Relaxed structures from a DFT study of interstitial H at the metastable form of the coincidence interface of NiAl(110) with N-terminated wurtzite AlN(000-1)

They can include metastable forms and reference structures, such as a clean host or a free molecule. Learned potentials proposed many of the starting structures, and made any amorphous part.

A periodic cell (Al98HN44Ni54), relaxed in r2SCAN with the first 38 atoms held:
197
Lattice="0 8.0993 0 -11.4542 0 0 0.1889 -0.3385 24.4539" pbc="T T T"
N -10.871 3.323 20.532
N -3.589 7.029 20.545
N -6.723 7.764 20.53
N -9.821 0.411 20.607
N -1.492 1.144 20.635
N -4.625 1.876 20.607
N -7.736 2.589 20.554
N -2.55 4.084 20.575
N -5.661 4.83 20.601
N -8.753 5.549 20.598
N -0.423 6.28 20.581
Al -6.376 1.395 21.144
Al -10.5 5.042 21.148
Al -2.197 5.852 21.076
Al -5.342 6.616 21.146
Al -3.248 0.661 21.201
Al -9.485 2.189 21.177
Al -1.157 2.929 21.226
Al -7.391 4.315 21.241
Al -8.442 7.317 21.246
Al -0.1 -0.074 21.276
Al -4.289 3.638 21.269
Ni -6.408 7.71 23.436
Ni -9.312 3.598 23.514
Ni -3.569 7.716 23.55
Ni -0.73 3.635 23.642
Al -10.753 1.602 23.724
Al -7.868 1.613 23.695
Al -4.984 1.639 23.67
Al -2.144 1.629 23.71
Ni -6.478 3.649 23.66
Ni -3.63 3.664 23.713
Al -7.865 5.667 23.731
Al -5.024 5.658 23.745
Ni -9.245 7.667 23.692
Ni -0.677 7.699 23.726
Al -10.72 5.675 23.776
Al -2.141 5.668 23.79
Al -10.907 3.973 1.209
Al -8.071 3.973 1.213
Al -5.205 3.988 1.25
Al -2.33 3.988 1.242
Al -8.016 8.031 1.212
Al -5.204 8.044 1.17
Al -2.355 8.04 1.225
Ni -9.473 1.929 1.26
Ni -6.615 1.976 1.256
Ni -3.778 1.981 1.287
Ni -0.908 1.951 1.288
Ni -9.456 6.004 1.308
Ni -6.627 5.994 1.315
Ni -3.79 6.019 1.287
Ni -0.888 6.012 1.289
Al -10.904 8.029 1.258
Ni -9.488 3.985 3.241
Ni -6.599 8.037 3.241
Ni -3.769 8.045 3.248
Al -10.924 1.96 3.271
Al -8.045 1.96 3.269
Al -5.182 1.962 3.277
Al -2.333 1.962 3.281
Ni -6.611 3.99 3.279
Ni -3.754 3.987 3.296
Ni -0.902 3.981 3.261
Al -10.923 6.009 3.296
Al -8.045 6.012 3.308
Al -5.177 6.016 3.306
Al -2.334 6.014 3.294
Ni -9.474 8.033 3.278
Ni -0.909 8.036 3.276
Al -10.922 -0.059 5.298
Al -8.031 -0.063 5.275
Al -5.17 -0.065 5.315
Al -2.337 -0.062 5.316
Ni -9.509 1.967 5.255
Ni -6.577 1.972 5.26
Ni -3.733 1.966 5.302
Ni -0.924 1.961 5.295
Al -10.938 3.994 5.293
Al -8.056 3.991 5.266
Al -5.163 3.99 5.318
Al -2.319 3.992 5.335
Ni -9.506 6.025 5.311
Ni -6.582 5.996 5.316
Ni -3.734 6.005 5.343
Ni -0.919 6.028 5.323
Al -8.044 1.967 7.183
Ni -9.459 -0.068 7.32
Ni -6.625 -0.069 7.336
Ni -0.891 -0.044 7.331
Al -10.934 1.962 7.279
Al -5.166 1.974 7.306
Ni -9.485 3.994 7.282
Ni -6.624 3.996 7.304
Al -10.936 6.011 7.33
Al -8.036 6.016 7.269
Ni -3.718 -0.044 7.384
Al -2.317 1.972 7.403
Ni -3.74 3.994 7.395
Ni -0.913 3.982 7.386
Al -5.167 6.026 7.364
Al -2.306 6.015 7.422
Ni -9.413 1.952 9.131
Ni -6.714 2.008 9.164
Ni -9.424 5.991 9.225
Al -10.804 -0.096 9.342
Al -5.232 -0.005 9.342
Al -10.838 3.949 9.32
Al -8.107 3.982 9.349
Ni -6.692 6.046 9.318
Al -2.223 -0.058 9.384
Al -8.033 -0.001 9.44
Ni -0.741 1.919 9.448
Ni -3.855 2.022 9.414
Al -5.303 4.036 9.357
Al -2.352 3.977 9.44
Ni -0.743 5.944 9.534
Ni -3.796 6.046 9.486
H -5.238 0.081 11.248
Ni -3.665 0.054 11.218
Ni -0.788 3.83 11.244
Ni -0.64 -0.04 11.275
Al -10.362 1.954 11.257
Al -5.821 2.019 11.304
Ni -4.038 3.855 11.303
Ni -6.881 4.457 11.282
Al -10.552 5.848 11.34
Ni -8.186 6.641 11.29
Al -2.279 5.989 11.392
Al -5.304 6.236 11.373
Al -2.334 2.017 11.479
N -9.598 2.146 12.996
N -3.214 0.757 13.144
N -6.316 1.482 13.065
N -1.245 2.894 13.089
N -10.57 5.175 13.129
N -8.439 7.311 13.114
N -0.142 -0.043 13.197
N -7.406 4.358 13.161
N -5.328 6.567 13.234
N -4.272 3.657 13.256
N -2.217 5.885 13.27
Al -7.794 2.61 13.587
Al -6.71 7.803 13.643
Al -9.831 0.373 13.659
Al -10.913 3.387 13.658
Al -8.762 5.558 13.688
Al -1.462 1.121 13.796
Al -4.599 1.911 13.779
Al -2.562 4.122 13.765
Al -5.679 4.795 13.765
Al -0.481 6.338 13.793
Al -3.591 7.089 13.755
N -7.771 2.589 15.538
N -9.831 0.394 15.578
N -10.882 3.349 15.567
N -8.789 5.542 15.599
N -6.711 7.779 15.576
N -1.497 1.144 15.662
N -4.622 1.87 15.655
N -2.532 4.086 15.663
N -5.67 4.808 15.658
N -0.452 6.293 15.674
N -3.582 7.05 15.656
Al -0.103 -0.043 16.221
Al -3.246 0.698 16.243
Al -6.388 1.426 16.173
Al -9.497 2.147 16.157
Al -1.159 2.905 16.218
Al -4.289 3.636 16.22
Al -7.422 4.345 16.171
Al -10.521 5.099 16.196
Al -2.206 5.849 16.224
Al -5.346 6.583 16.18
Al -8.452 7.309 16.16
N -0.118 -0.018 18.118
N -3.244 0.725 18.131
N -6.376 1.45 18.079
N -9.496 2.173 18.064
N -1.164 2.917 18.106
N -4.295 3.657 18.114
N -7.417 4.38 18.083
N -10.522 5.118 18.097
N -2.203 5.868 18.123
N -5.343 6.602 18.086
N -8.466 7.332 18.072
Al -6.725 7.788 18.638
Al -9.826 0.423 18.694
Al -1.493 1.166 18.722
Al -4.634 1.905 18.693
Al -7.755 2.628 18.655
Al -10.87 3.357 18.653
Al -2.55 4.099 18.681
Al -5.675 4.842 18.683
Al -8.773 5.576 18.681
Al -0.44 6.316 18.674
Al -3.598 7.058 18.653

A periodic cell (Al98HN44Ni54), relaxed in r2SCAN with the first 38 atoms held:
197
Lattice="0 8.0993 0 -11.4542 0 0 0.1889 -0.3385 24.4539" pbc="T T T"
N -10.871 3.323 20.532
N -3.589 7.029 20.545
N -6.723 7.764 20.53
N -9.821 0.411 20.607
N -1.492 1.144 20.635
N -4.625 1.876 20.607
N -7.736 2.589 20.554
N -2.55 4.084 20.575
N -5.661 4.83 20.601
N -8.753 5.549 20.598
N -0.423 6.28 20.581
Al -6.376 1.395 21.144
Al -10.5 5.042 21.148
Al -2.197 5.852 21.076
Al -5.342 6.616 21.146
Al -3.248 0.661 21.201
Al -9.485 2.189 21.177
Al -1.157 2.929 21.226
Al -7.391 4.315 21.241
Al -8.442 7.317 21.246
Al -0.1 -0.074 21.276
Al -4.289 3.638 21.269
Ni -6.408 7.71 23.436
Ni -9.312 3.598 23.514
Ni -3.569 7.716 23.55
Ni -0.73 3.635 23.642
Al -10.753 1.602 23.724
Al -7.868 1.613 23.695
Al -4.984 1.639 23.67
Al -2.144 1.629 23.71
Ni -6.478 3.649 23.66
Ni -3.63 3.664 23.713
Al -7.865 5.667 23.731
Al -5.024 5.658 23.745
Ni -9.245 7.667 23.692
Ni -0.677 7.699 23.726
Al -10.72 5.675 23.776
Al -2.141 5.668 23.79
Al -10.91 3.967 1.209
Al -8.073 3.966 1.213
Al -5.209 3.981 1.249
Al -2.332 3.982 1.24
Al -8.019 8.025 1.213
Al -5.207 8.039 1.171
Al -2.358 8.034 1.226
Ni -9.476 1.921 1.262
Ni -0.91 1.945 1.288
Ni -6.618 1.969 1.256
Ni -3.78 1.975 1.286
Ni -9.459 5.996 1.309
Ni -6.631 5.987 1.317
Ni -3.792 6.013 1.286
Ni -0.89 6.006 1.287
Al -10.907 8.022 1.257
Ni -9.495 3.969 3.241
Ni -6.607 8.02 3.245
Al -10.93 1.945 3.271
Al -8.051 1.944 3.269
Al -5.186 1.946 3.273
Al -2.337 1.946 3.281
Ni -6.617 3.974 3.281
Ni -3.756 3.972 3.291
Ni -0.906 3.966 3.259
Al -10.93 5.992 3.296
Al -8.052 5.995 3.309
Al -5.181 6.001 3.302
Al -2.337 5.999 3.291
Ni -9.483 8.016 3.279
Ni -3.771 8.03 3.254
Ni -0.913 8.02 3.278
Ni -9.52 1.949 5.25
Ni -6.586 1.945 5.253
Ni -3.738 1.938 5.301
Ni -0.929 1.936 5.296
Al -10.949 3.971 5.296
Al -8.067 3.968 5.268
Al -5.164 3.964 5.307
Al -2.326 3.967 5.329
Ni -9.518 5.999 5.311
Ni -6.587 5.973 5.311
Ni -3.739 5.983 5.335
Ni -0.928 6.005 5.32
Al -10.93 8.016 5.303
Al -8.042 8.012 5.278
Al -5.175 8.011 5.314
Al -2.342 8.014 5.323
Al -8.053 1.931 7.18
Ni -6.624 -0.102 7.331
Ni -0.9 -0.079 7.34
Al -10.951 1.929 7.285
Al -5.17 1.936 7.306
Ni -9.503 3.965 7.291
Ni -6.607 3.968 7.281
Al -10.946 5.976 7.336
Al -8.049 5.984 7.264
Ni -9.473 7.994 7.321
Ni -3.73 -0.082 7.396
Al -2.334 1.933 7.411
Ni -0.943 3.947 7.381
Ni -3.753 3.958 7.381
Al -5.17 6 7.36
Al -2.32 5.984 7.42
Ni -9.432 1.909 9.134
Ni -6.707 1.958 9.162
Al -10.879 3.897 9.314
Al -8.078 3.89 9.264
Al -5.305 4.013 9.349
Ni -9.424 5.917 9.268
Ni -6.698 6.023 9.298
Al -10.811 7.966 9.341
Al -2.236 -0.096 9.396
Al -8.041 -0.03 9.411
Al -5.248 -0.044 9.365
Al -2.382 3.939 9.431
Ni -0.782 1.864 9.471
Ni -3.896 1.969 9.467
Ni -0.775 5.914 9.529
Ni -3.802 6.038 9.508
H -8.768 5.333 10.68
Ni -3.673 -0.008 11.22
Ni -0.826 3.781 11.237
Ni -0.621 -0.088 11.291
Al -10.376 1.95 11.264
Al -5.798 1.997 11.289
Ni -4.038 3.876 11.302
Ni -6.906 4.41 11.256
Ni -8.21 6.678 11.32
Al -10.663 5.836 11.364
Al -2.29 5.942 11.407
Al -5.351 6.221 11.353
Al -2.394 1.991 11.505
N -6.296 1.48 13.048
N -9.594 2.155 12.997
N -3.194 0.776 13.105
N -1.236 2.903 13.106
N -8.428 7.333 13.139
N -0.131 -0.035 13.208
N -7.399 4.369 13.158
N -10.563 5.19 13.15
N -5.316 6.594 13.205
N -4.262 3.669 13.257
N -2.207 5.89 13.286
Al -7.784 2.616 13.576
Al -6.699 7.815 13.641
Al -9.823 0.386 13.671
Al -10.907 3.4 13.661
Al -8.756 5.571 13.694
Al -3.578 7.1 13.741
Al -1.445 1.135 13.801
Al -4.59 1.924 13.77
Al -2.552 4.128 13.774
Al -5.67 4.81 13.751
Al -0.474 6.348 13.812
N -7.76 2.594 15.53
N -9.825 0.403 15.586
N -4.614 1.876 15.646
N -10.874 3.356 15.572
N -5.662 4.822 15.646
N -8.782 5.55 15.603
N -3.578 7.063 15.644
N -6.7 7.787 15.575
N -1.492 1.151 15.663
N -2.526 4.094 15.67
N -0.447 6.302 15.687
Al -0.097 -0.034 16.228
Al -3.241 0.706 16.244
Al -6.379 1.432 16.172
Al -9.488 2.155 16.158
Al -1.152 2.912 16.221
Al -4.285 3.644 16.216
Al -7.413 4.352 16.165
Al -10.513 5.106 16.201
Al -2.203 5.858 16.224
Al -5.338 6.592 16.18
Al -8.444 7.317 16.16
N -0.115 -0.012 18.122
N -3.241 0.73 18.131
N -6.371 1.454 18.077
N -9.491 2.178 18.064
N -1.161 2.921 18.107
N -4.293 3.66 18.111
N -7.411 4.383 18.079
N -10.518 5.123 18.1
N -2.202 5.874 18.124
N -5.339 6.606 18.085
N -8.46 7.336 18.072
Al -6.721 7.792 18.639
Al -9.821 0.428 18.694
Al -1.491 1.17 18.724
Al -4.632 1.91 18.694
Al -7.75 2.632 18.655
Al -10.866 3.361 18.654
Al -2.548 4.103 18.68
Al -5.672 4.846 18.683
Al -8.768 5.58 18.681
Al -0.438 6.32 18.675
Al -3.595 7.063 18.655

A periodic cell (Al98HN44Ni54), relaxed in r2SCAN with the first 38 atoms held:
197
Lattice="0 8.0993 0 -11.4542 0 0 0.1889 -0.3385 24.4539" pbc="T T T"
N -10.871 3.323 20.532
N -3.589 7.029 20.545
N -6.723 7.764 20.53
N -9.821 0.411 20.607
N -1.492 1.144 20.635
N -4.625 1.876 20.607
N -7.736 2.589 20.554
N -2.55 4.084 20.575
N -5.661 4.83 20.601
N -8.753 5.549 20.598
N -0.423 6.28 20.581
Al -6.376 1.395 21.144
Al -10.5 5.042 21.148
Al -2.197 5.852 21.076
Al -5.342 6.616 21.146
Al -3.248 0.661 21.201
Al -9.485 2.189 21.177
Al -1.157 2.929 21.226
Al -7.391 4.315 21.241
Al -8.442 7.317 21.246
Al -0.1 -0.074 21.276
Al -4.289 3.638 21.269
Ni -6.408 7.71 23.436
Ni -9.312 3.598 23.514
Ni -3.569 7.716 23.55
Ni -0.73 3.635 23.642
Al -10.753 1.602 23.724
Al -7.868 1.613 23.695
Al -4.984 1.639 23.67
Al -2.144 1.629 23.71
Ni -6.478 3.649 23.66
Ni -3.63 3.664 23.713
Al -7.865 5.667 23.731
Al -5.024 5.658 23.745
Ni -9.245 7.667 23.692
Ni -0.677 7.699 23.726
Al -10.72 5.675 23.776
Al -2.141 5.668 23.79
Al -10.91 3.972 1.21
Al -8.073 3.971 1.215
Al -2.334 3.988 1.243
Al -8.019 8.031 1.214
Al -5.207 8.044 1.172
Al -2.359 8.039 1.226
Ni -9.475 1.928 1.262
Ni -6.617 1.975 1.258
Ni -3.782 1.981 1.288
Ni -0.911 1.95 1.289
Al -5.209 3.987 1.251
Ni -9.459 6.003 1.309
Ni -6.63 5.992 1.315
Ni -3.793 6.018 1.287
Ni -0.891 6.011 1.289
Al -10.907 8.028 1.257
Ni -9.495 3.983 3.244
Ni -6.607 8.035 3.247
Al -10.928 1.958 3.272
Al -8.051 1.957 3.272
Al -5.188 1.96 3.279
Al -2.339 1.96 3.282
Ni -6.617 3.987 3.283
Ni -3.759 3.985 3.298
Ni -0.906 3.979 3.262
Al -10.931 6.005 3.296
Al -8.051 6.009 3.31
Al -5.182 6.014 3.306
Al -2.339 6.011 3.294
Ni -9.482 8.029 3.277
Ni -3.774 8.043 3.253
Ni -0.913 8.034 3.277
Al -10.932 -0.063 5.299
Al -8.04 -0.068 5.281
Al -5.18 -0.069 5.32
Al -2.342 -0.066 5.316
Ni -9.52 1.963 5.258
Ni -6.588 1.967 5.263
Ni -3.739 1.959 5.306
Ni -0.928 1.957 5.294
Al -10.947 3.989 5.301
Al -8.069 3.988 5.268
Al -5.169 3.984 5.318
Al -2.325 3.986 5.334
Ni -9.521 6.019 5.306
Ni -6.589 5.991 5.317
Ni -3.738 6.001 5.341
Ni -0.926 6.023 5.327
Al -8.056 1.961 7.188
Ni -9.481 -0.071 7.312
Ni -0.903 -0.054 7.331
Al -10.953 1.958 7.288
Al -5.171 1.964 7.311
Ni -9.496 3.989 7.298
Ni -6.632 3.986 7.29
Al -10.944 6.003 7.341
Al -8.058 6.012 7.261
Ni -6.629 -0.072 7.355
Ni -3.72 -0.052 7.378
Al -2.329 1.962 7.412
Ni -3.748 3.982 7.385
Ni -0.936 3.977 7.39
Al -5.172 6.022 7.364
Al -2.322 6.008 7.432
Ni -9.432 1.944 9.136
Ni -6.721 2.011 9.168
Al -10.818 -0.103 9.336
Al -5.224 -0.008 9.342
Al -10.866 3.941 9.324
Al -5.295 4.031 9.342
Ni -9.423 5.986 9.255
Ni -6.722 6.006 9.276
Al -2.234 -0.072 9.393
Al -8.051 0.003 9.412
Al -8.124 3.969 9.357
Al -2.376 3.973 9.441
Ni -0.777 1.9 9.472
Ni -3.873 1.995 9.461
Ni -0.769 5.942 9.543
Ni -3.831 6.069 9.528
Ni -3.67 0.026 11.222
Ni -0.809 3.815 11.248
H -6.832 7.561 11.182
Ni -0.627 -0.061 11.285
Al -10.369 1.966 11.264
Al -5.785 1.982 11.292
Ni -4.04 3.881 11.305
Ni -6.836 4.353 11.266
Al -10.546 5.814 11.343
Ni -8.074 6.671 11.268
Al -2.289 5.968 11.404
Al -5.383 6.264 11.375
Al -2.374 2.016 11.507
N -9.591 2.149 12.998
N -3.195 0.769 13.111
N -6.296 1.471 13.053
N -1.238 2.898 13.101
N -7.39 4.365 13.146
N -10.561 5.175 13.139
N -8.447 7.307 13.145
N -0.132 -0.04 13.197
N -5.308 6.585 13.231
N -4.26 3.66 13.256
N -2.206 5.887 13.279
Al -7.779 2.611 13.573
Al -6.712 7.801 13.632
Al -9.824 0.375 13.666
Al -10.906 3.391 13.663
Al -8.755 5.558 13.69
Al -3.576 7.096 13.749
Al -1.446 1.127 13.798
Al -4.591 1.914 13.775
Al -2.553 4.126 13.772
Al -5.664 4.804 13.756
Al -0.468 6.339 13.795
N -7.76 2.591 15.528
N -9.826 0.398 15.583
N -4.613 1.871 15.649
N -10.875 3.35 15.571
N -8.781 5.539 15.602
N -6.703 7.781 15.574
N -1.491 1.146 15.661
N -2.526 4.09 15.668
N -5.661 4.814 15.65
N -0.444 6.296 15.676
N -3.573 7.057 15.651
Al -0.096 -0.041 16.224
Al -3.239 0.702 16.246
Al -6.381 1.425 16.169
Al -9.487 2.15 16.155
Al -1.152 2.907 16.22
Al -4.283 3.639 16.218
Al -7.413 4.346 16.168
Al -10.513 5.1 16.198
Al -2.199 5.854 16.223
Al -5.339 6.588 16.176
Al -8.445 7.31 16.155
N -0.115 -0.016 18.12
N -3.24 0.727 18.132
N -6.371 1.451 18.076
N -9.49 2.175 18.063
N -1.16 2.918 18.107
N -4.292 3.658 18.112
N -7.411 4.38 18.081
N -10.518 5.12 18.099
N -2.2 5.871 18.123
N -5.338 6.604 18.084
N -8.461 7.333 18.07
Al -6.721 7.789 18.637
Al -9.821 0.425 18.692
Al -1.49 1.167 18.723
Al -4.632 1.907 18.693
Al -7.75 2.629 18.654
Al -10.865 3.358 18.653
Al -2.547 4.101 18.68
Al -5.671 4.844 18.682
Al -8.769 5.577 18.68
Al -0.437 6.317 18.675
Al -3.595 7.06 18.653

A slab (Al98N44Ni54, net moment 6.8 μB), relaxed in r2SCAN with the first 38 atoms held:
196
Lattice="0 8.0993 0 -11.4542 0 0 0 0 35.63" pbc="T T F"
N -9.821 0.411 13.834
N -4.626 1.876 13.835
N -7.737 2.589 13.781
N -10.871 3.323 13.76
N -2.55 4.085 13.802
N -5.661 4.83 13.829
N -8.753 5.549 13.825
N -0.423 6.28 13.809
N -3.589 7.029 13.772
N -6.723 7.764 13.758
N -1.492 1.144 13.863
Al -2.197 5.853 14.303
Al -3.248 0.661 14.429
Al -6.376 1.395 14.372
Al -9.485 2.189 14.405
Al -10.5 5.043 14.375
Al -5.343 6.617 14.374
Al -1.157 2.929 14.454
Al -4.289 3.639 14.496
Al -7.391 4.315 14.469
Al -8.442 7.317 14.474
Al -0.101 8.025 14.504
Ni -9.313 3.598 16.742
Ni -6.408 7.71 16.663
Ni -3.569 7.716 16.778
Al -7.868 1.613 16.922
Al -4.984 1.64 16.898
Al -2.144 1.629 16.937
Ni -6.478 3.65 16.888
Ni -0.73 3.636 16.87
Ni -3.631 3.665 16.94
Ni -9.245 7.668 16.92
Al -10.753 1.603 16.951
Al -10.72 5.675 17.004
Al -7.866 5.668 16.959
Al -5.024 5.659 16.972
Al -2.141 5.668 17.018
Ni -0.677 7.7 16.954
N -6.366 1.449 6.545
N -4.283 3.671 6.541
N -10.533 5.139 6.516
N -0.119 8.078 6.5
N -3.243 0.728 6.624
N -9.49 2.199 6.629
N -1.165 2.923 6.631
N -7.407 4.399 6.619
N -2.198 5.879 6.64
N -5.324 6.611 6.552
N -8.447 7.352 6.626
Al -9.891 0.412 6.949
Al -1.443 1.11 6.947
Al -4.663 1.942 6.921
Al -5.611 4.864 6.92
Al -0.391 6.337 6.904
Al -6.647 7.803 6.928
Al -7.696 2.593 6.961
Al -10.859 3.439 6.965
Al -2.587 4.093 6.974
Al -8.842 5.564 6.952
Al -3.63 7.045 6.977
N -9.813 0.405 8.893
N -1.506 1.153 8.892
N -4.601 1.865 8.894
N -7.755 2.628 8.901
N -10.869 3.333 8.91
N -2.523 4.093 8.912
N -5.671 4.809 8.892
N -8.77 5.562 8.896
N -0.459 6.295 8.902
N -3.559 7.034 8.92
N -6.716 7.764 8.903
Al -3.238 0.702 9.441
Al -6.358 1.428 9.38
Al -9.488 2.158 9.433
Al -1.162 2.898 9.439
Al -4.287 3.633 9.396
Al -7.402 4.382 9.434
Al -10.53 5.114 9.389
Al -2.183 5.85 9.442
Al -5.333 6.576 9.381
Al -8.447 7.32 9.431
Al -0.121 8.058 9.393
N -6.363 1.452 11.326
N -9.49 2.177 11.346
N -4.291 3.659 11.337
N -10.521 5.129 11.338
N -5.331 6.599 11.326
N -8.465 7.338 11.349
N -0.123 8.086 11.344
N -3.239 0.724 11.366
N -1.17 2.917 11.352
N -7.407 4.394 11.354
N -2.197 5.866 11.37
Al -6.712 7.788 11.837
Al -9.833 0.425 11.903
Al -1.494 1.164 11.92
Al -4.625 1.906 11.886
Al -7.742 2.629 11.862
Al -10.872 3.365 11.854
Al -2.551 4.099 11.883
Al -5.661 4.844 11.889
Al -8.776 5.579 11.894
Al -0.437 6.321 11.871
Al -3.59 7.057 11.851
Al -10.716 3.632 18.892
Al -7.886 3.631 18.89
Al -5.026 3.644 18.93
Al -2.144 3.644 18.926
Al -10.715 7.689 18.94
Al -7.833 7.691 18.891
Al -5.023 7.703 18.854
Al -2.168 7.7 18.913
Ni -9.283 1.589 18.953
Ni -6.434 1.633 18.952
Ni -3.597 1.636 18.979
Ni -0.718 1.613 18.978
Ni -9.268 5.664 18.99
Ni -6.448 5.652 18.996
Ni -3.607 5.676 18.97
Ni -0.698 5.669 18.974
Ni -9.292 3.638 20.931
Ni -0.702 3.64 20.936
Ni -6.436 7.691 20.931
Ni -3.597 7.697 20.934
Al -10.721 1.616 20.966
Al -7.865 1.614 20.971
Al -5.019 1.616 20.974
Al -2.151 1.617 20.973
Ni -6.448 3.641 20.965
Ni -3.587 3.643 20.967
Al -10.725 5.664 20.976
Al -7.866 5.666 20.99
Al -5.011 5.671 20.982
Al -2.149 5.67 20.971
Ni -9.28 7.689 20.966
Ni -0.712 7.694 20.962
Ni -9.292 1.611 22.992
Ni -6.444 1.627 22.995
Ni -3.594 1.617 22.988
Ni -0.699 1.609 22.975
Al -10.719 3.641 22.983
Al -7.883 3.638 22.993
Al -5.021 3.64 22.995
Al -2.132 3.641 22.971
Ni -9.298 5.675 22.997
Ni -6.439 5.653 22.992
Ni -3.581 5.662 22.993
Ni -0.709 5.674 22.986
Al -10.718 7.691 22.99
Al -7.855 7.693 23.006
Al -5.026 7.691 22.998
Al -2.156 7.691 22.983
Al -10.712 1.617 25.002
Al -7.866 1.614 25.017
Al -5.036 1.616 25.026
Al -2.146 1.613 24.963
Ni -6.477 3.644 25.045
Ni -3.571 3.639 24.987
Ni -0.693 3.636 25.008
Al -10.738 5.665 24.996
Al -7.861 5.67 24.998
Al -5.013 5.672 25.009
Al -2.138 5.672 24.996
Ni -3.606 7.697 25.029
Ni -0.684 7.696 25.011
Ni -9.282 3.643 25.069
Ni -9.279 7.687 25.066
Ni -6.463 7.695 25.102
Ni -0.729 1.619 26.94
Ni -9.316 5.676 26.931
Ni -9.295 1.6 26.992
Ni -3.548 1.601 26.974
Al -4.974 3.64 26.974
Al -2.149 3.653 26.991
Ni -6.432 5.659 26.988
Ni -3.571 5.697 27.007
Ni -0.695 5.671 27.019
Al -2.128 7.69 26.981
Ni -6.495 1.641 27.055
Al -10.702 3.636 27.088
Al -10.686 7.695 27.103
Al -5.066 7.711 27.122
Al -7.915 3.632 27.212
Al -7.881 7.671 27.229
Ni -6.204 3.695 28.898
Ni -3.537 3.667 28.924
Ni -0.794 3.662 28.906
Ni -7.955 5.492 28.852
Ni -3.499 7.703 28.907
Ni -0.782 7.686 28.912
Al -10.839 1.624 28.962
Al -4.943 1.63 29.035
Al -10.634 5.659 29.017
Al -5.019 5.729 29.071
Al -2.14 5.677 29.148
Al -2.145 1.631 29.151
